Relaxed structures: Fm-3m LiBr(100) on I4/mmm Sr3Ti2O7(001)

1 cell of LiBr(100) on 1 of Sr3Ti2O7(001), with [01-1] along [010]; the film is strained by +1.2% and +1.2% in the plane and −0.6% along its normal. The learned potential PET-MAD placed the film on the substrate, for up to three pairs of terminations. DFT then relaxed up to 6 Å on each side of the interface, with the rest of the substrate held and the rest of the film rigid, and the same atoms of each slab alone.

The interface (7 Br, 7 Li, 14 O, 6 Sr and 4 Ti atoms), relaxed in r2SCAN+rVV10:
38
Lattice="3.896 0 0 0 3.896 0 0 0 50.4" pbc="T T F"
O 3.892 3.893 6.774
Sr 1.956 1.951 6.974
Ti 0.005 0.002 8.683
O 3.895 1.946 8.723
O 1.947 3.894 8.723
Sr 1.953 1.949 10.705
O 3.894 3.894 10.69
O 1.948 0 12.63
O 0 1.948 12.63
Ti 0 0 12.66
Sr 1.948 1.948 14.428
O 0 0 14.617
O 1.948 1.948 16.903
Sr 0 0 17.091
O 1.948 0 18.889
O 0 1.948 18.889
Ti 1.948 1.948 18.86
Sr 3.895 0 20.823
O 1.948 1.948 20.833
O 1.948 0 22.777
O 0 1.948 22.777
Ti 1.947 1.948 22.824
Sr 3.894 0 24.516
O 1.948 1.949 24.766
Li 1.947 1.948 26.784
Br 0.003 0.003 27.427
Br 1.955 1.962 30.095
Li 0.005 0.015 30.211
Br 0.004 0.008 32.824
Li 1.952 1.956 32.824
Li 0.004 0.008 35.528
Br 1.952 1.956 35.528
Br 0.004 0.008 38.233
Li 1.952 1.956 38.233
Br 1.952 1.952 40.896
Li 0.016 0.016 40.978
Li 1.955 1.958 43.448
Br 0.006 0.004 43.674

The strained slab of Fm-3m LiBr(100) alone (7 Br and 7 Li atoms), relaxed in r2SCAN+rVV10:
14
Lattice="3.896 0 0 0 3.896 0 0 0 30.24" pbc="T T F"
Br 0.006 0.002 6.975
Li 1.953 1.954 7.201
Li 0.004 0.008 9.671
Br 1.953 1.953 9.753
Br 0.004 0.007 12.415
Li 1.952 1.955 12.415
Li 0.004 0.007 15.12
Br 1.952 1.955 15.12
Br 0.004 0.007 17.824
Li 1.952 1.955 17.824
Br 1.952 1.951 20.487
Li 0.017 0.015 20.569
Li 1.955 1.957 23.039
Br 0.006 0.003 23.265
